Relaxed structures from a DFT study of these cases:
- (benzene)(1,3-cyclohexadiene)ruthenium adsorbed on a full inhibitor layer of butanethiol (bound by BuSH → C4H9S* + ½ H2; 5.6 per nm²) on bare TiN(100)
- the reaction [C4H9S]* + Ru(C6H6)(chd) → [C4H9S]Ru(C6H6)* + chd (Ru(C6H6)(chd) = (benzene)(1,3-cyclohexadiene)ruthenium) at a full inhibitor layer of butanethiol (bound by BuSH → C4H9S* + ½ H2; 5.6 per nm²) on bare TiN(100)
- the reaction Ru(C6H6)(chd) → Ru(chd)* + C6H6* (Ru(C6H6)(chd) = (benzene)(1,3-cyclohexadiene)ruthenium) at a full inhibitor layer of butanethiol (bound by BuSH → C4H9S* + ½ H2; 5.6 per nm²) on bare TiN(100)
- (benzene)(1,3-cyclohexadiene)ruthenium adsorbed on a full inhibitor layer of butanethiol (bound by BuSH → C4H9S* + ½ H2; 5.6 per nm²), less one molecule per cell, on bare TiN(100)
- the reaction [C4H9S]* + Ru(C6H6)(chd) → [C4H9S]Ru(C6H6)* + chd (Ru(C6H6)(chd) = (benzene)(1,3-cyclohexadiene)ruthenium) at a full inhibitor layer of butanethiol (bound by BuSH → C4H9S* + ½ H2; 5.6 per nm²), less one molecule per cell, on bare TiN(100)
- the reaction Ru(C6H6)(chd) → Ru(chd)* + C6H6* (Ru(C6H6)(chd) = (benzene)(1,3-cyclohexadiene)ruthenium) at a full inhibitor layer of butanethiol (bound by BuSH → C4H9S* + ½ H2; 5.6 per nm²), less one molecule per cell, on bare TiN(100)

They can include metastable forms and reference structures, such as a clean host or a free molecule. Learned potentials proposed many of the starting structures, and made any amorphous part.

A slab (C48H95N80RuS9Ti80), relaxed in r2SCAN+rVV10 with the first 80 atoms held:
313
Lattice="13.3585 0 0 0 13.3585 0 0 0 32.5" pbc="T T F"
N 0 0 6
N 6.679 0 6
Ti 4.676 0.668 6
Ti 11.355 0.668 6
N 2.672 1.336 6
N 9.351 1.336 6
Ti 0.668 2.004 6
Ti 7.347 2.004 6
N 5.343 2.672 6
N 12.023 2.672 6
Ti 3.34 3.34 6
Ti 10.019 3.34 6
N 1.336 4.008 6
N 8.015 4.008 6
Ti 6.011 4.676 6
Ti 12.691 4.676 6
N 4.008 5.343 6
N 10.687 5.343 6
Ti 2.004 6.011 6
Ti 8.683 6.011 6
N 0 6.679 6
N 6.679 6.679 6
Ti 4.676 7.347 6
Ti 11.355 7.347 6
N 2.672 8.015 6
N 9.351 8.015 6
Ti 0.668 8.683 6
Ti 7.347 8.683 6
N 5.343 9.351 6
N 12.023 9.351 6
Ti 3.34 10.019 6
Ti 10.019 10.019 6
N 1.336 10.687 6
N 8.015 10.687 6
Ti 6.011 11.355 6
Ti 12.691 11.355 6
N 4.008 12.023 6
N 10.687 12.023 6
Ti 2.004 12.691 6
Ti 8.683 12.691 6
Ti 0 0 8.112
Ti 6.679 0 8.112
N 4.676 0.668 8.112
N 11.355 0.668 8.112
Ti 2.672 1.336 8.112
Ti 9.351 1.336 8.112
N 0.668 2.004 8.112
N 7.347 2.004 8.112
Ti 5.343 2.672 8.112
Ti 12.023 2.672 8.112
N 3.34 3.34 8.112
N 10.019 3.34 8.112
Ti 1.336 4.008 8.112
Ti 8.015 4.008 8.112
N 6.011 4.676 8.112
N 12.691 4.676 8.112
Ti 4.008 5.343 8.112
Ti 10.687 5.343 8.112
N 2.004 6.011 8.112
N 8.683 6.011 8.112
Ti 0 6.679 8.112
Ti 6.679 6.679 8.112
N 4.676 7.347 8.112
N 11.355 7.347 8.112
Ti 2.672 8.015 8.112
Ti 9.351 8.015 8.112
N 0.668 8.683 8.112
N 7.347 8.683 8.112
Ti 5.343 9.351 8.112
Ti 12.023 9.351 8.112
N 3.34 10.019 8.112
N 10.019 10.019 8.112
Ti 1.336 10.687 8.112
Ti 8.015 10.687 8.112
N 6.011 11.355 8.112
N 12.691 11.355 8.112
Ti 4.008 12.023 8.112
Ti 10.687 12.023 8.112
N 2.004 12.691 8.112
N 8.683 12.691 8.112
Ti 4.694 0.655 10.211
Ti 11.373 0.672 10.219
N 2.677 1.336 10.233
Ti 0.651 1.997 10.209
Ti 7.363 2.022 10.241
Ti 10.023 3.321 10.247
Ti 5.996 4.662 10.242
Ti 12.7 4.685 10.222
N 10.681 5.346 10.24
Ti 1.98 6.005 10.24
Ti 8.665 6.024 10.211
Ti 4.681 7.335 10.238
Ti 11.339 7.372 10.22
Ti 0.678 8.69 10.223
Ti 7.33 8.678 10.235
Ti 3.332 10.001 10.231
Ti 10.025 10.033 10.222
Ti 12.676 11.345 10.231
Ti 6.028 11.357 10.221
Ti 2.017 12.666 10.201
Ti 8.676 12.7 10.245
N 6.686 0.012 10.268
N 9.361 1.331 10.28
N 5.341 2.666 10.271
N 12.025 2.68 10.261
Ti 3.337 3.361 10.253
N 1.329 4.001 10.274
N 8.016 4.015 10.277
N 3.992 5.346 10.28
N 6.672 6.669 10.272
N 13.344 6.692 10.266
N 2.673 7.999 10.272
N 9.338 8.031 10.261
N 5.336 9.352 10.269
N 12.025 9.351 10.265
N 1.331 10.686 10.264
N 8.02 10.683 10.269
N 4.019 12.004 10.256
N 10.683 12.036 10.269
N 0.011 13.342 10.261
N 4.621 0.619 12.244
Ti 2.691 1.333 12.211
N 0.712 1.936 12.242
Ti 10.678 5.347 12.223
N 8.726 6.054 12.243
N 2.079 12.699 12.221
N 11.443 0.695 12.253
N 7.419 2.038 12.296
N 5.936 4.64 12.303
N 12.651 4.743 12.286
N 1.907 5.981 12.297
N 11.279 7.341 12.281
N 4.724 7.372 12.272
N 0.719 8.711 12.26
N 7.276 8.652 12.293
N 3.275 9.981 12.294
N 10.076 10.059 12.256
N 12.632 11.33 12.299
N 6.073 11.385 12.253
N 8.621 12.667 12.297
Ti 6.667 0.04 12.366
Ti 9.39 1.334 12.392
Ti 5.343 2.667 12.381
Ti 12.061 2.666 12.375
N 3.323 3.328 12.442
N 10.036 3.347 12.426
Ti 1.276 3.998 12.367
Ti 8.022 4.023 12.391
Ti 3.969 5.337 12.397
Ti 6.691 6.646 12.377
Ti 13.326 6.724 12.367
Ti 2.684 7.984 12.372
Ti 9.33 8.055 12.369
Ti 12.032 9.34 12.377
Ti 5.336 9.368 12.378
Ti 1.333 10.71 12.371
Ti 8.027 10.677 12.373
Ti 4.033 11.98 12.355
Ti 10.684 12.057 12.381
Ti 0.034 13.319 12.366
S 10.268 0.104 14.515
S 6.047 1.476 14.518
S 13.312 3.005 14.537
S 7.637 5.407 14.535
S 3.586 6.718 14.53
S 12.931 8.176 14.546
S 8.93 9.456 14.51
S 4.939 10.796 14.513
S 0.979 12.183 14.493
H 3.914 0.373 14.737
H 12.006 4.984 14.867
H 8.08 12.585 15.021
H 5.455 4.625 15.194
H 1.379 5.972 15.166
H 6.762 8.615 15.169
H 2.764 9.977 15.179
H 12.159 11.438 15.207
H 3.423 2.747 15.334
H 10.734 7.449 15.262
C 4.574 0.924 15.421
H 10.462 3.101 15.453
C 12.334 4.17 15.527
C 8.973 12.822 15.612
C 6.411 4.75 15.712
C 2.34 6.059 15.686
C 7.714 8.784 15.685
C 3.718 10.14 15.692
C 13.116 11.612 15.709
C 11.696 7.61 15.762
H 6.75 3.756 16.012
H 2.656 5.053 15.979
H 8.089 7.806 15.998
H 4.085 9.161 16.012
H 9.338 11.879 16.025
C 3.819 2.06 16.095
H 12.041 6.649 16.141
H 0.11 10.646 16.08
H 4.909 0.197 16.164
H 8.279 1.385 16.237
C 11.143 3.509 16.209
H 1.992 0.955 16.321
H 12.999 4.611 16.276
H 12.594 0.207 16.436
H 9.979 5.293 16.515
H 7.082 10.648 16.533
H 3.072 12.002 16.538
H 5.847 6.623 16.592
H 1.889 7.958 16.566
H 11.12 9.525 16.555
C 8.632 0.461 16.705
H 4.51 2.643 16.712
H 11.498 2.649 16.792
C 12.961 12.616 16.842
C 6.261 5.664 16.918
C 2.225 6.972 16.9
C 11.548 8.586 16.92
C 7.531 9.712 16.876
C 3.545 11.077 16.88
C 2.679 1.525 16.955
H 1.448 3.299 16.954
H 6.751 12.849 17.038
C 10.404 4.484 17.12
H 9.534 0.717 17.271
H 8.541 3.388 17.277
H 7.253 5.871 17.336
H 3.223 7.109 17.333
H 12.544 8.824 17.316
H 8.513 9.965 17.291
H 4.533 11.349 17.271
H 0.585 12.819 17.281
H 11.05 11.866 17.484
H 4.369 4.898 17.605
H 0.264 6.39 17.57
H 5.683 8.847 17.559
H 1.728 10.189 17.611
C 7.558 13.279 17.643
H 3.093 0.819 17.686
C 1.917 2.625 17.674
H 9.696 7.762 17.652
H 11.125 4.943 17.803
C 9.301 3.821 17.93
C 12.023 12.107 17.928
H 6.531 1.79 17.987
C 5.376 5.062 18.006
C 1.281 6.447 17.976
C 10.689 8.015 18.044
C 6.67 9.092 17.97
C 2.718 10.457 17.999
H 1.559 5.421 18.24
H 7.97 12.449 18.227
H 1.127 2.221 18.313
H 2.587 3.217 18.305
H 5.763 4.073 18.279
H 7.112 8.138 18.278
H 3.184 9.516 18.312
H 12.414 11.164 18.329
H 11.128 7.072 18.384
C 6.985 0.983 18.569
H 9.703 3.017 18.553
H 8.806 4.535 18.593
H 11.392 0.677 18.687
H 10.127 9.919 18.932
H 6.055 10.948 18.918
H 2.066 12.308 18.926
H 4.888 6.921 19.02
H 0.957 8.337 18.994
C 11.835 13.107 19.058
H 6.217 0.57 19.227
H 7.762 1.427 19.196
H 12.359 2.719 19.183
C 1.278 7.319 19.226
C 10.555 8.959 19.231
C 6.51 9.992 19.188
C 2.567 11.377 19.203
C 5.302 5.936 19.251
H 12.758 5.176 19.436
H 12.791 0.005 19.524
H 7.48 10.209 19.643
H 3.545 11.638 19.618
H 6.297 6.093 19.677
H 2.282 7.382 19.657
H 11.532 9.161 19.68
H 11.177 12.715 19.837
H 5.882 9.524 19.949
H 4.68 5.482 20.026
H 0.609 6.919 19.991
H 9.915 8.532 20.007
H 1.982 10.906 19.995
C 12.042 3.263 20.065
H 10.312 5.694 20.148
H 2.444 4.54 20.242
C 12.207 4.676 20.229
H 2.349 2.056 20.503
C 11.116 5.505 20.873
H 11.522 6.486 21.138
C 11.542 2.602 21.223
C 2.099 4.106 21.172
H 11.463 1.522 21.274
C 2.03 2.699 21.315
Ru 0.013 3.589 21.694
H 9.494 4.603 22.016
C 10.572 4.79 22.115
H 1.73 6.033 22.109
C 1.688 4.959 22.235
C 11.301 3.478 22.329
C 1.52 2.139 22.509
H 1.437 1.065 22.616
H 10.693 5.415 23.004
H 11.1 2.996 23.284
C 1.166 4.405 23.417
C 1.057 2.989 23.539
H 0.808 5.049 24.209
H 0.604 2.563 24.425

A slab (C36H81N80S9Ti80), relaxed in r2SCAN+rVV10 with the first 80 atoms held:
286
Lattice="13.3585 0 0 0 13.3585 0 0 0 27.5" pbc="T T F"
N 0 0 6
N 6.679 0 6
Ti 4.676 0.668 6
Ti 11.355 0.668 6
N 2.672 1.336 6
N 9.351 1.336 6
Ti 0.668 2.004 6
Ti 7.347 2.004 6
N 5.343 2.672 6
N 12.023 2.672 6
Ti 3.34 3.34 6
Ti 10.019 3.34 6
N 1.336 4.008 6
N 8.015 4.008 6
Ti 6.011 4.676 6
Ti 12.691 4.676 6
N 4.008 5.343 6
N 10.687 5.343 6
Ti 2.004 6.011 6
Ti 8.683 6.011 6
N 0 6.679 6
N 6.679 6.679 6
Ti 4.676 7.347 6
Ti 11.355 7.347 6
N 2.672 8.015 6
N 9.351 8.015 6
Ti 0.668 8.683 6
Ti 7.347 8.683 6
N 5.343 9.351 6
N 12.023 9.351 6
Ti 3.34 10.019 6
Ti 10.019 10.019 6
N 1.336 10.687 6
N 8.015 10.687 6
Ti 6.011 11.355 6
Ti 12.691 11.355 6
N 4.008 12.023 6
N 10.687 12.023 6
Ti 2.004 12.691 6
Ti 8.683 12.691 6
Ti 0 0 8.112
Ti 6.679 0 8.112
N 4.676 0.668 8.112
N 11.355 0.668 8.112
Ti 2.672 1.336 8.112
Ti 9.351 1.336 8.112
N 0.668 2.004 8.112
N 7.347 2.004 8.112
Ti 5.343 2.672 8.112
Ti 12.023 2.672 8.112
N 3.34 3.34 8.112
N 10.019 3.34 8.112
Ti 1.336 4.008 8.112
Ti 8.015 4.008 8.112
N 6.011 4.676 8.112
N 12.691 4.676 8.112
Ti 4.008 5.343 8.112
Ti 10.687 5.343 8.112
N 2.004 6.011 8.112
N 8.683 6.011 8.112
Ti 0 6.679 8.112
Ti 6.679 6.679 8.112
N 4.676 7.347 8.112
N 11.355 7.347 8.112
Ti 2.672 8.015 8.112
Ti 9.351 8.015 8.112
N 0.668 8.683 8.112
N 7.347 8.683 8.112
Ti 5.343 9.351 8.112
Ti 12.023 9.351 8.112
N 3.34 10.019 8.112
N 10.019 10.019 8.112
Ti 1.336 10.687 8.112
Ti 8.015 10.687 8.112
N 6.011 11.355 8.112
N 12.691 11.355 8.112
Ti 4.008 12.023 8.112
Ti 10.687 12.023 8.112
N 2.004 12.691 8.112
N 8.683 12.691 8.112
Ti 4.695 0.655 10.211
Ti 11.373 0.672 10.219
N 2.677 1.336 10.232
Ti 0.652 1.997 10.208
Ti 7.363 2.022 10.241
Ti 10.023 3.321 10.247
Ti 5.996 4.662 10.243
Ti 12.7 4.685 10.222
N 10.681 5.346 10.24
Ti 1.981 6.004 10.24
Ti 8.665 6.024 10.211
Ti 4.681 7.335 10.238
Ti 11.338 7.372 10.22
Ti 0.678 8.69 10.223
Ti 7.329 8.678 10.235
Ti 3.332 10 10.23
Ti 10.025 10.034 10.222
Ti 12.676 11.345 10.231
Ti 6.028 11.357 10.222
Ti 2.018 12.666 10.201
Ti 8.676 12.7 10.245
N 6.686 0.012 10.268
N 9.361 1.332 10.279
N 5.342 2.666 10.271
N 12.026 2.68 10.261
Ti 3.338 3.361 10.254
N 1.329 4.001 10.275
N 8.016 4.015 10.277
N 3.993 5.346 10.281
N 6.672 6.669 10.272
N 13.344 6.692 10.266
N 2.673 7.999 10.273
N 9.338 8.032 10.261
N 5.336 9.352 10.269
N 12.025 9.351 10.265
N 1.331 10.686 10.264
N 8.02 10.683 10.27
N 4.019 12.004 10.256
N 10.683 12.036 10.269
N 0.011 13.342 10.26
N 4.621 0.618 12.243
Ti 2.691 1.332 12.211
N 0.712 1.934 12.24
Ti 10.678 5.348 12.222
N 8.726 6.055 12.242
N 2.079 12.698 12.22
N 11.444 0.695 12.253
N 7.42 2.038 12.297
N 5.938 4.64 12.306
N 12.651 4.743 12.286
N 1.908 5.981 12.297
N 11.278 7.341 12.281
N 4.725 7.372 12.275
N 0.719 8.71 12.26
N 7.276 8.652 12.293
N 3.274 9.98 12.293
N 10.076 10.059 12.256
N 12.632 11.33 12.299
N 6.073 11.385 12.254
N 8.621 12.667 12.298
Ti 6.667 0.04 12.366
Ti 9.39 1.334 12.391
Ti 5.343 2.667 12.383
Ti 12.062 2.666 12.373
N 3.324 3.327 12.442
N 10.037 3.347 12.425
Ti 1.277 3.998 12.369
Ti 8.024 4.022 12.392
Ti 3.97 5.337 12.399
Ti 6.693 6.646 12.377
Ti 13.325 6.724 12.366
Ti 2.684 7.983 12.373
Ti 9.329 8.056 12.369
Ti 12.032 9.341 12.377
Ti 5.336 9.367 12.378
Ti 1.332 10.709 12.371
Ti 8.027 10.678 12.373
Ti 4.032 11.979 12.355
Ti 10.684 12.058 12.381
Ti 0.034 13.319 12.365
S 10.27 0.113 14.515
S 6.044 1.472 14.519
S 13.33 3.006 14.529
S 7.656 5.401 14.54
S 3.583 6.705 14.535
S 12.927 8.184 14.544
S 8.924 9.461 14.51
S 4.931 10.79 14.513
S 0.978 12.185 14.491
H 3.908 0.374 14.734
H 12.017 4.981 14.877
H 8.081 12.599 15.025
H 1.373 5.953 15.139
H 5.485 4.596 15.2
H 6.754 8.617 15.16
H 2.754 9.96 15.161
H 12.154 11.461 15.218
H 10.727 7.463 15.258
C 4.572 0.915 15.422
H 3.418 2.737 15.361
H 10.491 3.118 15.532
C 12.371 4.175 15.533
C 8.975 12.835 15.613
C 6.438 4.735 15.72
C 2.325 6.037 15.673
C 7.703 8.789 15.68
C 3.706 10.121 15.68
C 13.114 11.632 15.716
C 11.687 7.626 15.759
H 6.788 3.746 16.024
H 2.639 5.029 15.962
H 8.078 7.812 15.997
H 4.072 9.14 15.993
H 9.338 11.891 16.028
C 3.822 2.044 16.112
H 12.03 6.666 16.145
H 0.102 10.669 16.097
H 4.908 0.178 16.154
H 8.29 1.402 16.238
H 2.001 0.935 16.337
C 11.209 3.512 16.261
H 13.057 4.626 16.256
H 12.631 0.248 16.41
H 11.12 9.55 16.535
H 7.061 10.653 16.522
H 3.047 11.973 16.542
H 10.093 5.312 16.644
H 5.87 6.613 16.588
H 1.845 7.925 16.563
C 8.637 0.476 16.706
H 4.517 2.623 16.729
H 11.585 2.644 16.816
C 12.975 12.655 16.833
C 6.27 5.65 16.922
C 2.188 6.939 16.893
C 11.538 8.61 16.911
C 7.512 9.719 16.869
C 3.524 11.046 16.876
C 2.69 1.497 16.975
H 1.474 3.28 17.01
H 6.753 12.864 17.03
C 10.516 4.478 17.216
H 9.538 0.726 17.276
H 3.179 7.084 17.34
H 12.533 8.843 17.311
H 8.492 9.977 17.286
H 4.509 11.32 17.273
H 0.603 12.844 17.271
H 8.637 3.415 17.392
H 7.253 5.849 17.366
H 4.358 4.886 17.546
H 0.232 6.304 17.522
H 11.039 11.987 17.492
H 9.672 7.815 17.637
H 5.664 8.852 17.551
H 1.709 10.141 17.593
C 7.556 13.298 17.639
H 3.109 0.781 17.692
C 1.927 2.582 17.717
H 11.267 4.91 17.889
C 12.023 12.194 17.929
H 6.529 1.812 17.96
C 9.418 3.821 18.037
C 5.35 5.052 17.982
C 1.235 6.393 17.952
C 10.665 8.059 18.034
C 6.65 9.099 17.963
C 2.696 10.41 17.986
H 1.541 5.379 18.23
H 7.963 12.472 18.232
H 1.123 2.161 18.326
H 5.726 4.063 18.271
H 7.093 8.147 18.274
H 3.166 9.468 18.292
H 12.379 11.243 18.341
H 2.59 3.149 18.378
H 11.09 7.114 18.387
C 6.974 1.008 18.552
H 9.815 2.994 18.632
H 11.517 0.813 18.656
H 8.951 4.532 18.722
H 10.117 9.98 18.892
H 6.032 10.957 18.905
H 2.037 12.252 18.929
H 4.837 6.917 18.972
H 0.834 8.278 18.951
C 11.886 13.219 19.046
H 6.197 0.601 19.203
H 7.744 1.454 19.187
C 5.228 5.928 19.222
C 1.171 7.268 19.197
C 10.535 9.02 19.207
C 6.489 10.003 19.178
C 2.538 11.318 19.198
H 12.852 0.051 19.521
H 7.458 10.222 19.633
H 3.512 11.577 19.621
H 6.203 6.074 19.694
H 2.154 7.356 19.666
H 11.512 9.222 19.655
H 11.193 12.882 19.82
H 0.482 6.856 19.937
H 5.86 9.536 19.94
H 4.562 5.481 19.963
H 9.888 8.612 19.987
H 1.95 10.839 19.983

A slab (C36H81N80S9Ti80), relaxed in r2SCAN+rVV10 with the first 80 atoms held:
286
Lattice="13.3585 0 0 0 13.3585 0 0 0 27.5" pbc="T T F"
N 0 0 6
N 6.679 0 6
Ti 4.676 0.668 6
Ti 11.355 0.668 6
N 2.672 1.336 6
N 9.351 1.336 6
Ti 0.668 2.004 6
Ti 7.347 2.004 6
N 5.343 2.672 6
N 12.023 2.672 6
Ti 3.34 3.34 6
Ti 10.019 3.34 6
N 1.336 4.008 6
N 8.015 4.008 6
Ti 6.011 4.676 6
Ti 12.691 4.676 6
N 4.008 5.343 6
N 10.687 5.343 6
Ti 2.004 6.011 6
Ti 8.683 6.011 6
N 0 6.679 6
N 6.679 6.679 6
Ti 4.676 7.347 6
Ti 11.355 7.347 6
N 2.672 8.015 6
N 9.351 8.015 6
Ti 0.668 8.683 6
Ti 7.347 8.683 6
N 5.343 9.351 6
N 12.023 9.351 6
Ti 3.34 10.019 6
Ti 10.019 10.019 6
N 1.336 10.687 6
N 8.015 10.687 6
Ti 6.011 11.355 6
Ti 12.691 11.355 6
N 4.008 12.023 6
N 10.687 12.023 6
Ti 2.004 12.691 6
Ti 8.683 12.691 6
Ti 0 0 8.112
Ti 6.679 0 8.112
N 4.676 0.668 8.112
N 11.355 0.668 8.112
Ti 2.672 1.336 8.112
Ti 9.351 1.336 8.112
N 0.668 2.004 8.112
N 7.347 2.004 8.112
Ti 5.343 2.672 8.112
Ti 12.023 2.672 8.112
N 3.34 3.34 8.112
N 10.019 3.34 8.112
Ti 1.336 4.008 8.112
Ti 8.015 4.008 8.112
N 6.011 4.676 8.112
N 12.691 4.676 8.112
Ti 4.008 5.343 8.112
Ti 10.687 5.343 8.112
N 2.004 6.011 8.112
N 8.683 6.011 8.112
Ti 0 6.679 8.112
Ti 6.679 6.679 8.112
N 4.676 7.347 8.112
N 11.355 7.347 8.112
Ti 2.672 8.015 8.112
Ti 9.351 8.015 8.112
N 0.668 8.683 8.112
N 7.347 8.683 8.112
Ti 5.343 9.351 8.112
Ti 12.023 9.351 8.112
N 3.34 10.019 8.112
N 10.019 10.019 8.112
Ti 1.336 10.687 8.112
Ti 8.015 10.687 8.112
N 6.011 11.355 8.112
N 12.691 11.355 8.112
Ti 4.008 12.023 8.112
Ti 10.687 12.023 8.112
N 2.004 12.691 8.112
N 8.683 12.691 8.112
Ti 4.694 0.654 10.211
Ti 11.373 0.673 10.22
N 2.678 1.337 10.233
Ti 0.652 1.997 10.208
Ti 7.364 2.022 10.241
Ti 10.023 3.32 10.246
Ti 5.995 4.661 10.243
Ti 12.7 4.686 10.222
N 10.681 5.346 10.241
Ti 1.98 6.004 10.241
Ti 8.665 6.024 10.211
Ti 4.682 7.335 10.239
Ti 11.338 7.372 10.221
Ti 0.678 8.689 10.222
Ti 7.33 8.677 10.237
Ti 3.331 10 10.231
Ti 10.024 10.034 10.222
Ti 12.675 11.345 10.231
Ti 6.028 11.357 10.222
Ti 2.018 12.666 10.201
Ti 8.675 12.699 10.246
N 6.686 0.012 10.268
N 9.362 1.331 10.28
N 5.342 2.666 10.271
N 12.026 2.68 10.262
Ti 3.338 3.361 10.254
N 1.329 4.001 10.274
N 8.016 4.015 10.276
N 3.993 5.346 10.281
N 6.672 6.668 10.273
N 13.344 6.692 10.266
N 2.673 7.998 10.273
N 9.338 8.032 10.261
N 5.336 9.353 10.269
N 12.025 9.351 10.265
N 1.331 10.686 10.264
N 8.021 10.683 10.27
N 4.019 12.003 10.256
N 10.683 12.037 10.269
N 0.011 13.342 10.26
N 4.621 0.619 12.243
Ti 2.692 1.333 12.212
N 0.712 1.934 12.241
Ti 10.679 5.347 12.223
N 8.727 6.054 12.243
N 2.08 12.698 12.22
N 11.445 0.695 12.254
N 7.42 2.038 12.298
N 5.938 4.64 12.307
N 12.651 4.744 12.287
N 1.907 5.981 12.298
N 11.279 7.342 12.283
N 4.725 7.372 12.274
N 0.719 8.711 12.258
N 7.276 8.652 12.294
N 3.274 9.98 12.293
N 10.077 10.059 12.257
N 12.631 11.33 12.299
N 6.073 11.385 12.255
N 8.621 12.667 12.299
Ti 6.668 0.039 12.367
Ti 9.39 1.336 12.392
Ti 5.344 2.667 12.382
Ti 12.061 2.666 12.374
N 3.324 3.327 12.442
N 10.036 3.347 12.426
Ti 1.276 3.998 12.368
Ti 8.025 4.021 12.391
Ti 3.97 5.335 12.398
Ti 6.693 6.646 12.376
Ti 13.325 6.724 12.366
Ti 2.685 7.984 12.371
Ti 9.332 8.054 12.368
Ti 12.031 9.342 12.376
Ti 5.337 9.367 12.378
Ti 1.332 10.708 12.369
Ti 8.027 10.679 12.373
Ti 4.031 11.98 12.355
Ti 10.685 12.058 12.38
Ti 0.035 13.32 12.366
S 10.267 0.114 14.515
S 6.039 1.469 14.52
S 13.326 3.009 14.529
S 7.658 5.396 14.542
S 3.583 6.707 14.532
S 12.935 8.19 14.543
S 8.924 9.456 14.509
S 4.926 10.79 14.511
S 0.98 12.189 14.488
H 3.883 0.404 14.712
H 12.017 4.988 14.874
H 8.075 12.606 15.023
H 1.379 5.934 15.142
H 5.485 4.59 15.195
H 6.752 8.615 15.156
H 2.75 9.953 15.156
H 12.159 11.468 15.228
H 10.754 7.432 15.28
C 4.558 0.917 15.412
H 3.461 2.773 15.395
H 10.48 3.138 15.529
C 12.368 4.18 15.53
C 8.971 12.838 15.612
C 6.436 4.731 15.719
C 2.331 6.034 15.675
C 7.7 8.786 15.677
C 3.7 10.119 15.677
C 13.12 11.648 15.721
C 11.712 7.63 15.774
H 6.784 3.741 16.026
H 2.657 5.032 15.968
H 8.072 7.81 15.997
H 4.07 9.14 15.991
H 9.33 11.892 16.025
H 4.88 0.155 16.126
C 3.828 2.042 16.129
H 0.111 10.691 16.114
H 8.292 1.406 16.244
H 12.081 6.687 16.178
H 1.972 0.981 16.273
C 11.205 3.52 16.257
H 13.055 4.631 16.253
H 12.652 0.276 16.389
H 11.108 9.557 16.515
H 7.058 10.653 16.515
H 3.016 11.961 16.538
H 5.873 6.613 16.577
H 1.772 7.901 16.562
C 8.635 0.476 16.708
H 10.114 5.331 16.66
H 4.528 2.577 16.779
H 11.576 2.646 16.804
C 12.983 12.686 16.826
C 2.663 1.497 16.947
C 6.26 5.648 16.918
C 2.185 6.941 16.89
C 11.54 8.631 16.907
C 7.507 9.719 16.864
C 3.511 11.044 16.871
H 1.504 3.317 17.034
H 6.741 12.885 17.025
C 10.525 4.485 17.222
H 9.537 0.72 17.281
H 3.182 7.151 17.296
H 12.529 8.887 17.309
H 8.486 9.976 17.284
H 4.494 11.337 17.26
H 0.609 12.87 17.267
H 8.624 3.46 17.382
H 7.24 5.839 17.373
H 4.337 4.892 17.512
H 5.658 8.853 17.541
H 11.034 12.057 17.481
H 3.045 0.741 17.643
H 0.314 6.143 17.604
H 9.68 7.83 17.638
H 1.725 10.095 17.603
C 7.551 13.298 17.637
C 1.914 2.571 17.718
H 11.281 4.898 17.901
C 12.019 12.249 17.921
H 6.555 1.822 17.996
C 9.416 3.834 18.034
C 5.32 5.06 17.966
C 1.316 6.352 17.996
C 10.669 8.085 18.035
C 6.642 9.101 17.957
C 2.706 10.395 17.99
H 7.95 12.458 18.215
H 1.078 2.147 18.28
H 5.688 4.073 18.27
H 1.73 5.387 18.308
H 7.083 8.149 18.271
H 3.203 9.469 18.3
H 12.356 11.295 18.341
H 2.572 3.083 18.426
H 11.1 7.147 18.4
H 11.567 0.888 18.631
C 6.989 1 18.572
H 9.795 2.986 18.61
H 8.966 4.54 18.736
H 4.798 6.937 18.927
H 0.747 8.228 18.931
H 10.115 10.016 18.866
H 6.017 10.96 18.891
H 1.99 12.219 18.926
C 11.899 13.284 19.03
H 6.208 0.593 19.218
H 7.768 1.422 19.211
C 5.174 5.946 19.196
C 1.198 7.271 19.205
C 10.529 9.06 19.196
C 6.474 10.007 19.169
C 2.527 11.306 19.196
H 12.863 0.088 19.518
H 2.181 7.483 19.634
H 7.441 10.23 19.627
H 3.495 11.603 19.608
H 6.137 6.087 19.693
H 11.501 9.266 19.652
H 11.184 12.975 19.796
H 4.483 5.512 19.921
H 5.843 9.542 19.929
H 0.582 6.824 19.987
H 9.874 8.662 19.974
H 1.964 10.812 19.991
